Relaxed surfaces of Ti2ZrGe (P42/n)

Miller indices refer to the conventional cell with roughly a = 10.5 Å, c = 5.3 Å. A slab's termination, or an adsorbate's site, needn't be the most stable one. Unless it was free, the lattice is the bulk crystal's, which may come from another functional.

A (211) slab (24 Ge, 48 Ti and 24 Zr atoms), relaxed in r2SCAN:
96
Lattice="11.7997 0 0 -4.8904 14.2082 0 0 0 25.5172" pbc="T T F"
Ge 3.29 0.631 7.561
Zr 10.403 1.585 7.725
Ge 4.198 5.686 7.742
Zr -4.035 13.513 7.785
Ti 5.851 0.585 8.267
Ti 6.434 4.692 8.339
Ti -1.779 9.138 8.275
Ti 4.046 3.07 8.552
Ti -1.654 12.275 8.556
Ge 2.493 12.543 8.602
Ge 8.408 3.017 8.764
Zr 1.244 2.205 8.936
Ti 7.589 10.783 8.89
Zr -1.126 4.857 9.077
Ti 2.049 5.12 9.092
Zr 3.271 7.857 9.117
Ti 5.416 12.264 9.119
Ge 5.286 9.655 9.492
Zr 0.556 10.64 9.498
Ti 8.517 0.428 9.632
Ti 0.247 7.555 9.654
Ge 11.23 0.332 9.933
Ti 6.788 7.601 9.913
Ti 3.51 0.637 10.189
Ti 6.152 2.509 10.189
Ge -2.303 7.239 10.29
Ti 4.759 5.308 10.404
Ti -2.318 9.966 10.567
Ti -3.683 12.808 10.833
Zr 7.897 4.934 10.856
Zr 3.433 11.192 10.931
Zr 1.263 13.573 10.945
Zr 10.115 2.525 11.024
Ge 0.71 3.887 10.999
Ge -1.121 12.228 11.106
Ge 1.845 8.932 11.267
Ti 3.245 3.233 11.394
Ti 1.818 6.282 11.675
Ti 6.498 10.701 11.657
Ti 4.424 8.329 11.76
Ti 0.965 1.266 11.949
Ti 5.111 13.586 12.053
Ge 5.055 1.447 12.314
Zr -1.14 5.495 12.305
Ge 6.128 6.462 12.329
Ti -0.483 8.383 12.366
Ti 7.859 1.298 12.581
Zr 8.191 8.248 12.649
Ti 5.958 3.805 12.932
Zr 0.736 11.064 12.866
Ti -2.388 10.928 13.148
Ge 8.762 3.656 13.201
Ge 2.8 12.85 13.185
Zr -1.732 13.817 13.209
Ti 3.817 5.726 13.462
Ti 1.052 3.836 13.566
Ti 4.503 10.983 13.754
Ti 7.11 13.029 13.84
Ti 2.43 8.611 13.858
Ti 10.573 1.87 14.119
Ge 7.083 10.38 14.248
Ge -1.751 7.083 14.408
Ge 1.308 1.216 14.516
Zr 3.702 2.579 14.49
Zr 7.664 5.739 14.569
Zr 5.495 8.12 14.584
Zr 5.921 0.169 14.658
Ti 0.811 6.503 14.681
Ti -0.554 9.346 14.947
Ti 4.169 14.004 15.11
Ge -0.569 12.072 15.225
Ti 7.666 2.595 15.325
Ti -1.493 4.466 15.326
Ge 2.587 4.771 15.582
Ti 2.14 11.711 15.602
Ti 5.3 4.675 15.882
Ti -3.119 11.757 15.861
Zr 8.372 8.671 16.017
Ge 3.642 9.657 16.022
Zr 3.144 0.247 16.438
Ti 3.51 7.048 16.394
Zr 5.657 11.454 16.397
Ti 6.879 14.191 16.423
Zr 0.775 2.897 16.578
Ti 1.338 8.529 16.624
Ge 5.409 2.087 16.75
Ge 6.434 6.769 16.913
Ti 9.772 2.034 16.962
Ti -1.218 7.036 16.959
Ti 7.383 0.413 17.175
Ti 7.968 4.519 17.247
Ti -1.093 10.175 17.239
Zr 1.163 5.799 17.73
Zr 3.414 3.516 17.79
Ge 4.729 13.624 17.772
Ge -1.271 4.472 17.954

A (201) slab (24 Ge, 48 Ti and 24 Zr atoms), relaxed in r2SCAN:
96
Lattice="10.5062 0 0 0 15.0263 0 0 0 26.2545" pbc="T T F"
Zr 4.115 5.497 7.774
Ti 1.788 11.992 7.877
Zr 9.517 13.231 7.877
Zr 8.255 1.202 8.208
Ti 4.917 11.578 8.221
Ti 5.985 3.389 8.341
Ti 1.531 14.821 8.259
Zr 2.855 9.216 8.44
Ti 9.85 10.43 8.739
Ge 0.37 8.005 8.824
Ge 7.459 11.62 8.803
Ge 5.584 0.776 8.944
Ti 0.532 2.389 9.123
Ge 2.157 4.384 9.145
Ge 8.54 3.659 9.262
Ti 7.014 5.938 9.285
Ge 4.862 7.504 9.351
Ti 3.72 13.955 9.509
Ti 10.356 5.553 9.754
Ti 3.53 2.211 9.857
Ti 6.771 9.349 9.946
Ge 10.047 15.024 9.916
Ge 3.143 11.42 10.046
Ti 0.752 12.752 10.16
Zr 7.401 14.095 10.207
Ti 4.607 4.827 10.454
Zr 2.341 6.831 10.501
Ti 9.035 8.051 10.804
Ti 5.738 11.826 10.929
Zr 6.39 2.547 11.001
Zr 1.062 9.807 10.957
Ti 8.733 11.231 11.209
Ti 1.806 0.616 11.293
Zr 4.179 9.283 11.446
Zr 9.428 2.056 11.518
Ti 4.856 0.05 11.681
Ti 1.544 3.846 11.682
Ti 6.129 7.12 11.692
Zr 8.272 5.072 11.807
Zr 2.967 12.849 12.287
Ti 9.722 14.124 12.453
Ge 7.386 0.411 12.607
Ti 0.371 6.369 12.683
Ge 0.364 11.808 12.702
Ge 5.666 4.598 12.839
Ti 7.022 9.704 12.805
Ti 3.764 2.701 12.886
Ge 2.131 8.254 12.994
Ge 8.375 7.442 13.259
Ti 3.485 5.993 13.449
Ge 4.84 11.097 13.415
Ti 6.743 12.994 13.368
Ge 3.122 0.258 13.648
Ge 10.144 3.887 13.552
Ti 10.136 9.327 13.572
Ti 0.786 1.572 13.801
Zr 7.54 2.847 13.967
Zr 2.235 10.623 14.447
Ti 5.651 0.619 14.574
Ti 4.378 8.575 14.562
Ti 8.963 11.85 14.572
Zr 1.079 13.64 14.736
Zr 6.328 6.412 14.808
Ti 8.702 0.053 14.962
Ti 1.774 4.465 15.045
Ti 4.768 3.87 15.325
Zr 9.443 5.888 15.295
Zr 4.118 13.149 15.253
Ti 1.472 7.644 15.449
Zr 8.165 8.865 15.753
Ti 5.899 10.868 15.801
Zr 3.106 1.602 16.048
Ti 9.754 2.943 16.094
Ge 7.363 4.275 16.208
Ge 0.461 0.671 16.338
Ti 3.735 6.347 16.308
Ti 6.977 13.485 16.397
Ti 0.151 10.142 16.5
Ti 6.788 1.74 16.745
Ge 5.645 8.191 16.904
Ti 3.492 9.756 16.97
Ge 1.967 12.036 16.992
Ge 8.35 11.312 17.11
Ti 9.976 13.305 17.13
Ge 4.923 14.92 17.31
Ge 10.136 7.69 17.428
Ge 3.047 4.077 17.451
Ti 0.653 5.264 17.514
Zr 7.653 6.478 17.815
Ti 4.521 12.306 17.913
Ti 8.977 0.871 17.995
Ti 5.588 4.114 18.033
Zr 2.252 14.492 18.046
Zr 0.988 2.464 18.377
Ti 8.717 3.699 18.378
Zr 6.392 10.198 18.481

A (130) slab (32 Ge, 64 Ti and 32 Zr atoms), relaxed in r2SCAN with the first 48 atoms held:
128
Lattice="5.3715 0 0 0 33.2235 0 0 0 28.4305" pbc="T T F"
Ti 4.046 2.244 11.947
Ti 1.326 18.856 11.947
Ti 4.259 5.424 12.195
Ti 1.112 22.036 12.195
Ge 2.878 7.693 12.31
Ge 2.493 24.305 12.31
Zr 0.145 8.376 12.359
Zr 5.227 24.988 12.359
Zr 0.145 11.558 12.749
Zr 5.227 28.169 12.749
Ge 2.878 12.241 12.798
Ge 2.493 28.853 12.798
Ti 4.259 14.51 12.913
Ti 1.112 31.122 12.913
Ti 1.326 1.078 13.161
Ti 4.046 17.69 13.161
Ge 0.193 3.566 13.602
Ti 1.36 6.038 13.632
Ge 5.179 20.178 13.602
Ti 4.012 22.649 13.632
Ti 1.574 16.253 13.775
Ti 3.798 32.865 13.775
Zr 2.541 9.772 14.145
Zr 2.831 26.383 14.145
Zr 2.831 3.518 14.286
Zr 2.541 20.129 14.286
Ti 1.574 13.648 14.656
Ti 3.798 30.26 14.656
Ti 4.012 7.252 14.798
Ge 5.179 9.723 14.828
Ti 1.36 23.863 14.798
Ge 0.193 26.335 14.828
Ti 4.046 12.211 15.269
Ti 1.326 28.823 15.269
Ti 4.259 15.391 15.518
Ti 1.112 32.003 15.518
Ge 2.493 1.048 15.633
Ge 2.878 17.66 15.633
Zr 5.227 1.732 15.681
Zr 0.145 18.343 15.681
Zr 5.227 4.913 16.072
Ge 2.493 5.597 16.12
Zr 0.145 21.525 16.072
Ge 2.878 22.208 16.12
Ti 1.112 7.866 16.235
Ti 4.259 24.477 16.235
Ti 1.326 11.045 16.483
Ti 4.046 27.657 16.483
Zr 2.863 6.755 7.537
Zr 2.509 23.366 7.537
Ge 0.181 6.466 8.04
Ge 5.19 23.077 8.04
Ti 3.518 10.275 8.305
Ti 1.854 26.888 8.306
Ti 1.496 4.259 8.499
Ti 3.875 20.87 8.499
Ti 1.295 8.837 8.678
Ti 4.075 25.448 8.679
Ge 2.562 14.33 8.865
Ge 2.81 30.942 8.865
Zr 5.291 15.027 9.082
Zr 0.081 31.639 9.081
Ti 1.238 12.087 9.169
Ti 4.134 28.699 9.168
Ge 2.894 2.271 9.361
Ge 2.478 18.882 9.361
Zr 0.168 1.708 9.575
Ti 4.114 4.706 9.607
Zr 5.203 18.319 9.574
Ti 1.256 21.316 9.608
Ti 4.014 7.781 9.807
Ti 1.358 24.393 9.807
Ge 5.159 10.229 10.309
Ge 0.212 26.841 10.309
Ti 1.6 6.341 10.369
Ti 4.031 12.759 10.355
Ti 3.772 22.952 10.37
Ti 1.34 29.371 10.355
Zr 2.813 16.449 10.676
Zr 2.559 33.06 10.676
Zr 2.522 10.164 11.005
Zr 2.849 26.776 11.005
Ti 1.599 3.714 11.358
Ti 1.351 13.899 11.447
Ti 3.772 20.325 11.358
Ti 4.021 30.511 11.447
Ge 0.179 16.37 11.482
Ge 5.192 32.981 11.482
Ge 0.179 13.531 16.948
Ge 5.192 30.143 16.948
Ti 1.351 16.002 16.984
Ti 4.021 32.614 16.983
Ti 3.772 9.576 17.072
Ti 1.599 26.188 17.072
Zr 2.849 3.125 17.425
Zr 2.522 19.737 17.425
Zr 2.813 13.453 17.754
Zr 2.559 30.064 17.754
Ti 1.34 0.53 18.075
Ge 0.212 3.06 18.121
Ti 3.772 6.949 18.061
Ti 4.031 17.142 18.075
Ge 5.159 19.672 18.121
Ti 1.6 23.56 18.061
Ti 1.358 5.509 18.624
Ti 4.014 22.12 18.624
Ti 1.256 8.585 18.822
Ti 4.114 25.195 18.823
Zr 5.203 11.582 18.856
Zr 0.168 28.193 18.856
Ge 2.478 11.019 19.07
Ge 2.894 27.63 19.07
Ti 4.134 1.202 19.262
Zr 5.291 14.874 19.349
Ti 1.238 17.814 19.262
Zr 0.081 31.486 19.349
Ge 2.562 15.571 19.566
Ge 2.81 32.183 19.566
Ti 4.075 4.453 19.752
Ti 1.295 21.064 19.753
Ti 3.875 9.031 19.931
Ti 1.496 25.642 19.931
Ti 1.854 3.013 20.125
Ti 3.518 19.627 20.125
Ge 5.19 6.824 20.39
Ge 0.181 23.435 20.391
Zr 2.509 6.535 20.893
Zr 2.863 23.146 20.894
